Relaxed structures from a DFT study of W on Ru's site at the coherent twin boundary on (10-11) in Ru (P63/mmc)

They can include metastable forms and reference structures, such as a clean host or a free molecule. Learned potentials proposed many of the starting structures, and made any amorphous part.

A guest at one site (Ru251W), relaxed in r2SCAN:
252
Lattice="0 -9.7272 0 9.465 4.8636 0 0 0 37.0777" pbc="T T T"
Ru 0.002 -4.652 0.805
Ru 5.407 -4.652 0.805
Ru 2.704 -4.635 0.798
Ru 8.111 -4.65 0.802
Ru 1.343 0.211 0.805
Ru 4.065 0.211 0.805
Ru 6.762 0.214 0.802
W 2.704 -7.265 1.146
Ru 1.343 -2.405 1.15
Ru 4.065 -2.405 1.15
Ru 6.752 -2.405 1.145
Ru 9.451 -2.398 1.137
Ru 5.423 2.465 1.137
Ru 8.122 2.459 1.145
Ru 1.343 -5.769 2.863
Ru 4.065 -5.769 2.863
Ru 6.763 -5.769 2.854
Ru 0.002 -0.909 2.857
Ru 2.704 -0.907 2.851
Ru 5.406 -0.909 2.857
Ru 8.11 -0.905 2.854
Ru 1.352 -8.4 3.214
Ru 2.704 -3.539 3.196
Ru 5.41 -3.521 3.201
Ru 8.115 -3.527 3.2
Ru 4.057 1.327 3.214
Ru 6.758 1.336 3.2
Ru 9.463 1.343 3.201
Ru 0.001 -6.905 4.925
Ru 2.704 -6.907 4.921
Ru 5.408 -6.905 4.925
Ru 1.352 -2.042 4.923
Ru 4.057 -2.042 4.923
Ru 6.766 -2.042 4.924
Ru 8.107 2.821 4.924
Ru 6.758 -4.659 5.246
Ru 9.458 -4.663 5.248
Ru 2.704 0.201 5.24
Ru 5.415 0.2 5.248
Ru 8.115 0.205 5.246
Ru 1.356 -4.655 5.252
Ru 4.053 -4.655 5.252
Ru 1.352 -8.034 6.943
Ru 0 -3.169 6.944
Ru 2.704 -3.169 6.943
Ru 5.409 -3.169 6.944
Ru 8.109 -3.169 6.945
Ru 4.057 1.693 6.943
Ru 6.764 1.694 6.945
Ru -0.001 -5.747 7.335
Ru 2.704 -5.748 7.335
Ru 5.409 -5.747 7.335
Ru 1.352 -0.885 7.337
Ru 4.056 -0.885 7.337
Ru 6.759 -0.882 7.331
Ru 8.115 3.981 7.331
Ru 0.001 -9.182 9.222
Ru 1.353 -6.942 9.22
Ru 4.056 -6.942 9.22
Ru 1.352 -4.319 9.219
Ru 4.057 -4.319 9.219
Ru 6.762 -4.318 9.219
Ru -0.001 -2.078 9.22
Ru 2.704 -2.078 9.22
Ru 5.409 -2.078 9.22
Ru 8.113 -2.079 9.221
Ru 2.704 0.545 9.221
Ru 5.408 0.546 9.222
Ru 8.112 0.546 9.219
Ru 6.761 2.785 9.221
Ru 0 -5.748 11.106
Ru 2.704 -5.748 11.106
Ru 5.408 -5.748 11.106
Ru 1.352 -0.884 11.107
Ru 4.056 -0.884 11.107
Ru 6.761 -0.884 11.106
Ru 8.112 3.979 11.106
Ru 1.352 -8.034 11.496
Ru 0 -3.17 11.496
Ru 2.704 -3.17 11.497
Ru 5.409 -3.17 11.496
Ru 8.113 -3.17 11.497
Ru 4.057 1.693 11.496
Ru 6.76 1.694 11.497
Ru 0 -9.524 13.195
Ru 1.352 -4.66 13.195
Ru 4.056 -4.66 13.195
Ru 6.761 -4.66 13.195
Ru 2.704 0.203 13.195
Ru 5.408 0.203 13.195
Ru 8.113 0.203 13.195
Ru 0 -6.907 13.516
Ru 2.704 -6.907 13.516
Ru 5.408 -6.907 13.516
Ru 1.352 -2.043 13.516
Ru 4.056 -2.043 13.516
Ru 6.761 -2.043 13.516
Ru 8.113 2.821 13.516
Ru 1.352 -8.393 15.236
Ru 0 -3.529 15.236
Ru 2.704 -3.529 15.236
Ru 5.409 -3.529 15.236
Ru 8.113 -3.529 15.236
Ru 4.056 1.334 15.236
Ru 6.761 1.334 15.236
Ru 1.352 -5.771 15.583
Ru 4.057 -5.771 15.583
Ru 6.761 -5.771 15.582
Ru 0 -0.908 15.582
Ru 2.704 -0.908 15.582
Ru 5.409 -0.908 15.582
Ru 8.113 -0.908 15.582
Ru 0 -7.266 17.289
Ru 2.704 -7.266 17.289
Ru 1.352 -2.403 17.289
Ru 4.056 -2.403 17.289
Ru 6.761 -2.403 17.289
Ru 5.409 2.461 17.289
Ru 8.113 2.461 17.289
Ru 0 -4.647 17.63
Ru 2.704 -4.647 17.63
Ru 5.409 -4.647 17.63
Ru 8.113 -4.647 17.63
Ru 1.352 0.216 17.63
Ru 4.056 0.216 17.63
Ru 6.761 0.216 17.63
Ru 1.352 -6.138 19.343
Ru 4.056 -6.138 19.343
Ru 6.761 -6.138 19.343
Ru 0 -1.274 19.343
Ru 2.704 -1.274 19.343
Ru 5.409 -1.274 19.343
Ru 8.113 -1.274 19.343
Ru 0 -8.382 19.684
Ru 1.352 -3.519 19.684
Ru 4.056 -3.519 19.684
Ru 6.761 -3.519 19.684
Ru 2.704 1.345 19.684
Ru 5.409 1.345 19.684
Ru 8.113 1.345 19.684
Ru 0 -5.014 21.391
Ru 2.704 -5.014 21.391
Ru 5.409 -5.014 21.391
Ru 8.113 -5.014 21.391
Ru 1.352 -0.15 21.391
Ru 4.056 -0.15 21.391
Ru 6.761 -0.15 21.391
Ru 1.352 -7.256 21.737
Ru 4.056 -7.256 21.737
Ru 0 -2.392 21.737
Ru 2.704 -2.392 21.737
Ru 5.409 -2.392 21.737
Ru 8.113 -2.392 21.737
Ru 6.761 2.471 21.737
Ru 0 -8.742 23.457
Ru 1.352 -3.878 23.457
Ru 4.056 -3.878 23.457
Ru 6.761 -3.878 23.457
Ru 2.704 0.985 23.458
Ru 5.409 0.985 23.457
Ru 8.113 0.985 23.457
Ru 0 -6.125 23.778
Ru 2.704 -6.125 23.778
Ru 5.409 -6.125 23.778
Ru 1.352 -1.261 23.778
Ru 4.056 -1.261 23.778
Ru 6.761 -1.261 23.778
Ru 8.113 3.603 23.778
Ru 1.352 -7.615 25.477
Ru 4.057 -7.615 25.477
Ru 0 -2.752 25.477
Ru 2.704 -2.751 25.477
Ru 5.409 -2.752 25.477
Ru 8.113 -2.751 25.476
Ru 6.761 2.112 25.476
Ru 1.352 -5.037 25.867
Ru 4.056 -5.037 25.867
Ru 6.761 -5.037 25.867
Ru 0 -0.174 25.867
Ru 2.704 -0.173 25.867
Ru 5.409 -0.174 25.867
Ru 8.113 -0.174 25.867
Ru 1.352 -8.707 27.753
Ru -0.001 -6.467 27.755
Ru 2.704 -6.466 27.751
Ru 5.409 -6.467 27.755
Ru 0 -3.843 27.753
Ru 2.704 -3.843 27.752
Ru 5.408 -3.843 27.753
Ru 8.112 -3.843 27.752
Ru 1.352 -1.603 27.753
Ru 4.056 -1.603 27.753
Ru 6.76 -1.603 27.752
Ru 4.056 1.021 27.753
Ru 6.761 1.02 27.752
Ru 8.113 3.26 27.752
Ru 1.353 -5.038 29.639
Ru 4.056 -5.038 29.639
Ru 6.761 -5.037 29.64
Ru 0 -0.173 29.639
Ru 2.704 -0.173 29.639
Ru 5.409 -0.173 29.639
Ru 8.113 -0.173 29.64
Ru 1.353 -7.616 30.03
Ru 4.056 -7.616 30.03
Ru 0 -2.751 30.029
Ru 2.704 -2.752 30.028
Ru 5.408 -2.751 30.029
Ru 8.114 -2.75 30.027
Ru 6.76 2.113 30.027
Ru 0 -6.125 31.725
Ru 2.704 -6.126 31.731
Ru 5.408 -6.125 31.725
Ru 1.352 -1.261 31.726
Ru 4.057 -1.261 31.726
Ru 6.762 -1.263 31.728
Ru 8.112 3.601 31.728
Ru 1.351 -3.877 32.048
Ru 4.057 -3.877 32.048
Ru 9.464 -3.879 32.048
Ru 2.704 0.983 32.048
Ru 5.41 0.985 32.048
Ru 6.759 -3.88 32.051
Ru 8.115 0.984 32.051
Ru 1.351 -7.257 33.769
Ru 4.058 -7.257 33.769
Ru 0 -2.391 33.768
Ru 2.704 -2.393 33.773
Ru 5.408 -2.391 33.768
Ru 8.113 -2.391 33.77
Ru 6.76 2.472 33.77
Ru 2.704 -5.012 34.12
Ru 5.411 -5.009 34.11
Ru 8.116 -5.013 34.116
Ru 1.347 -0.157 34.113
Ru 4.062 -0.157 34.113
Ru 6.758 -0.15 34.116
Ru 9.462 -0.146 34.11
Ru 0.002 -8.383 35.825
Ru 1.351 -3.517 35.825
Ru 4.057 -3.517 35.825
Ru 6.762 -3.522 35.824
Ru 2.704 1.343 35.813
Ru 5.407 1.344 35.825
Ru 8.112 1.342 35.824
Ru 1.338 -6.135 36.161
Ru 4.07 -6.135 36.161
Ru 6.758 -6.14 36.166
Ru 2.704 -1.265 36.173
Ru 5.41 -1.276 36.156
Ru 8.116 -1.277 36.166
Ru 9.463 3.587 36.156

A guest at one site (Ru251W), relaxed in r2SCAN:
252
Lattice="0 -9.7272 0 9.465 4.8636 0 0 0 37.0777" pbc="T T T"
Ru 8.099 -4.651 0.812
Ru 2.713 -4.645 0.8
Ru 5.4 -4.645 0.804
W 1.352 0.216 0.804
Ru 4.07 0.212 0.812
Ru 6.77 0.219 0.804
Ru 9.456 0.218 0.8
Ru 2.713 -7.26 1.145
Ru 4.054 -2.398 1.144
Ru 6.76 -2.4 1.147
Ru 9.456 -2.397 1.145
Ru 5.409 2.464 1.147
Ru 8.115 2.466 1.144
Ru 1.352 -2.415 1.152
Ru 1.352 -5.78 2.847
Ru 4.058 -5.769 2.864
Ru 6.763 -5.769 2.855
Ru 2.719 -0.911 2.86
Ru 5.406 -0.905 2.855
Ru 8.112 -0.905 2.864
Ru 9.45 3.953 2.86
Ru 1.352 -8.391 3.212
Ru 2.705 -3.531 3.201
Ru 5.409 -3.527 3.202
Ru 8.114 -3.528 3.2
Ru 4.055 1.335 3.2
Ru 6.76 1.337 3.202
Ru 9.464 1.333 3.201
Ru 2.71 -6.9 4.927
Ru 5.406 -6.906 4.924
Ru 1.352 -2.045 4.92
Ru 4.059 -2.047 4.929
Ru 6.763 -2.043 4.924
Ru 9.459 -2.036 4.927
Ru 8.11 2.816 4.929
Ru 1.352 -4.66 5.241
Ru 4.056 -4.661 5.246
Ru 6.761 -4.661 5.244
Ru 9.464 -4.659 5.246
Ru 2.706 0.205 5.246
Ru 5.408 0.203 5.244
Ru 8.113 0.202 5.246
Ru 1.352 -8.03 6.944
Ru -0.001 -3.171 6.945
Ru 2.705 -3.171 6.945
Ru 5.407 -3.167 6.94
Ru 8.112 -3.17 6.945
Ru 4.058 1.694 6.945
Ru 6.762 1.696 6.94
Ru 0 -5.747 7.336
Ru 2.704 -5.747 7.336
Ru 5.409 -5.745 7.334
Ru 1.352 -0.883 7.331
Ru 4.057 -0.884 7.336
Ru 6.76 -0.881 7.334
Ru 8.112 3.98 7.336
Ru 0 -9.181 9.218
Ru 1.352 -6.942 9.22
Ru 4.057 -6.941 9.22
Ru 1.352 -4.318 9.223
Ru 4.056 -4.318 9.22
Ru 6.762 -4.319 9.223
Ru 0.001 -2.077 9.22
Ru 2.703 -2.077 9.22
Ru 5.41 -2.079 9.219
Ru 8.112 -2.078 9.22
Ru 2.705 0.546 9.218
Ru 5.407 0.544 9.223
Ru 8.113 0.546 9.22
Ru 6.76 2.785 9.219
Ru 0 -5.748 11.107
Ru 2.705 -5.748 11.107
Ru 5.409 -5.748 11.107
Ru 1.352 -0.884 11.107
Ru 4.056 -0.884 11.105
Ru 6.76 -0.885 11.107
Ru 8.113 3.98 11.105
Ru 1.352 -8.034 11.497
Ru 0 -3.169 11.496
Ru 2.704 -3.169 11.496
Ru 5.408 -3.17 11.496
Ru 8.113 -3.17 11.496
Ru 4.056 1.694 11.496
Ru 6.761 1.693 11.496
Ru 0 -9.524 13.195
Ru 1.352 -4.66 13.195
Ru 4.056 -4.66 13.195
Ru 6.761 -4.66 13.195
Ru 2.704 0.203 13.195
Ru 5.409 0.203 13.195
Ru 8.113 0.203 13.195
Ru 0 -6.906 13.516
Ru 2.704 -6.906 13.516
Ru 5.409 -6.906 13.516
Ru 1.352 -2.043 13.516
Ru 4.056 -2.043 13.516
Ru 6.761 -2.043 13.516
Ru 8.113 2.821 13.516
Ru 1.352 -8.393 15.236
Ru 0 -3.529 15.236
Ru 2.704 -3.529 15.236
Ru 5.408 -3.529 15.236
Ru 8.113 -3.529 15.236
Ru 4.056 1.335 15.236
Ru 6.761 1.334 15.236
Ru 1.352 -5.771 15.582
Ru 4.056 -5.771 15.582
Ru 6.761 -5.771 15.582
Ru 0 -0.907 15.582
Ru 2.704 -0.907 15.582
Ru 5.409 -0.908 15.582
Ru 8.113 -0.908 15.582
Ru 0 -7.266 17.289
Ru 2.704 -7.266 17.289
Ru 1.352 -2.403 17.289
Ru 4.057 -2.403 17.289
Ru 6.761 -2.403 17.289
Ru 5.409 2.461 17.289
Ru 8.113 2.461 17.289
Ru 0 -4.647 17.63
Ru 2.704 -4.647 17.63
Ru 5.409 -4.647 17.63
Ru 8.113 -4.647 17.63
Ru 1.352 0.216 17.63
Ru 4.056 0.216 17.63
Ru 6.761 0.216 17.63
Ru 1.352 -6.138 19.343
Ru 4.056 -6.138 19.343
Ru 6.761 -6.138 19.343
Ru 0 -1.274 19.343
Ru 2.704 -1.274 19.343
Ru 5.408 -1.274 19.343
Ru 8.113 -1.274 19.343
Ru 0 -8.382 19.684
Ru 1.352 -3.519 19.684
Ru 4.056 -3.519 19.684
Ru 6.761 -3.519 19.684
Ru 2.704 1.345 19.684
Ru 5.409 1.345 19.684
Ru 8.113 1.345 19.684
Ru 0 -5.014 21.39
Ru 2.704 -5.014 21.39
Ru 5.409 -5.014 21.39
Ru 8.113 -5.014 21.39
Ru 1.352 -0.15 21.391
Ru 4.056 -0.15 21.39
Ru 6.761 -0.15 21.39
Ru 1.352 -7.256 21.737
Ru 4.056 -7.256 21.737
Ru 0 -2.392 21.737
Ru 2.704 -2.392 21.737
Ru 5.409 -2.392 21.737
Ru 8.113 -2.392 21.737
Ru 6.761 2.471 21.737
Ru 0 -8.742 23.457
Ru 1.352 -3.879 23.457
Ru 4.056 -3.878 23.457
Ru 6.761 -3.878 23.457
Ru 2.704 0.985 23.457
Ru 5.409 0.985 23.457
Ru 8.113 0.985 23.457
Ru 0 -6.125 23.778
Ru 2.704 -6.125 23.778
Ru 5.409 -6.125 23.778
Ru 1.352 -1.261 23.778
Ru 4.056 -1.261 23.778
Ru 6.761 -1.261 23.778
Ru 8.113 3.603 23.778
Ru 1.352 -7.615 25.477
Ru 4.057 -7.615 25.477
Ru 0 -2.752 25.477
Ru 2.704 -2.752 25.477
Ru 5.408 -2.751 25.477
Ru 8.113 -2.751 25.477
Ru 6.761 2.112 25.477
Ru 1.352 -5.037 25.866
Ru 4.056 -5.037 25.867
Ru 6.76 -5.037 25.866
Ru 0 -0.174 25.867
Ru 2.704 -0.174 25.867
Ru 5.409 -0.174 25.866
Ru 8.113 -0.173 25.867
Ru 1.352 -8.707 27.752
Ru -0.001 -6.467 27.753
Ru 2.705 -6.467 27.753
Ru 5.409 -6.467 27.753
Ru 0 -3.843 27.753
Ru 2.704 -3.843 27.753
Ru 5.408 -3.843 27.753
Ru 8.113 -3.844 27.753
Ru 1.352 -1.603 27.753
Ru 4.055 -1.603 27.752
Ru 6.761 -1.603 27.753
Ru 4.057 1.02 27.753
Ru 6.761 1.021 27.753
Ru 8.114 3.26 27.752
Ru 1.352 -5.038 29.638
Ru 4.057 -5.038 29.639
Ru 6.762 -5.037 29.637
Ru 0 -0.174 29.639
Ru 2.704 -0.174 29.639
Ru 5.407 -0.174 29.637
Ru 8.113 -0.174 29.639
Ru 1.352 -7.615 30.029
Ru 4.056 -7.617 30.029
Ru -0.001 -2.751 30.029
Ru 2.705 -2.751 30.029
Ru 5.41 -2.753 30.029
Ru 8.114 -2.753 30.029
Ru 6.759 2.111 30.029
Ru 0 -6.124 31.725
Ru 2.704 -6.124 31.725
Ru 5.407 -6.128 31.73
Ru 1.352 -1.263 31.728
Ru 4.057 -1.263 31.727
Ru 6.762 -1.264 31.73
Ru 8.112 3.601 31.727
Ru 0 -8.742 32.05
Ru 1.352 -3.88 32.048
Ru 4.057 -3.88 32.048
Ru 6.758 -3.88 32.047
Ru 2.704 0.985 32.05
Ru 5.411 0.983 32.047
Ru 8.113 0.983 32.048
Ru 1.352 -7.254 33.774
Ru 4.062 -7.254 33.767
Ru 0.004 -2.397 33.762
Ru 2.701 -2.397 33.762
Ru 5.406 -2.395 33.769
Ru 8.107 -2.39 33.767
Ru 6.763 2.469 33.769
Ru 0 -5.014 34.116
Ru 2.704 -5.014 34.116
Ru 5.414 -5.015 34.115
Ru 8.114 -5.016 34.115
Ru 1.352 -0.15 34.118
Ru 4.056 -0.152 34.115
Ru 6.755 -0.151 34.115
Ru 0 -8.375 35.811
Ru 1.352 -3.511 35.83
Ru 4.058 -3.526 35.825
Ru 6.763 -3.521 35.826
Ru 5.406 1.343 35.826
Ru 8.111 1.337 35.825
Ru 2.705 1.352 35.811
Ru 1.352 -6.138 36.17
Ru 4.054 -6.136 36.164
Ru 6.758 -6.141 36.167
Ru 2.712 -1.278 36.159
Ru 5.411 -1.277 36.167
Ru 8.115 -1.273 36.164
Ru 9.457 3.586 36.159
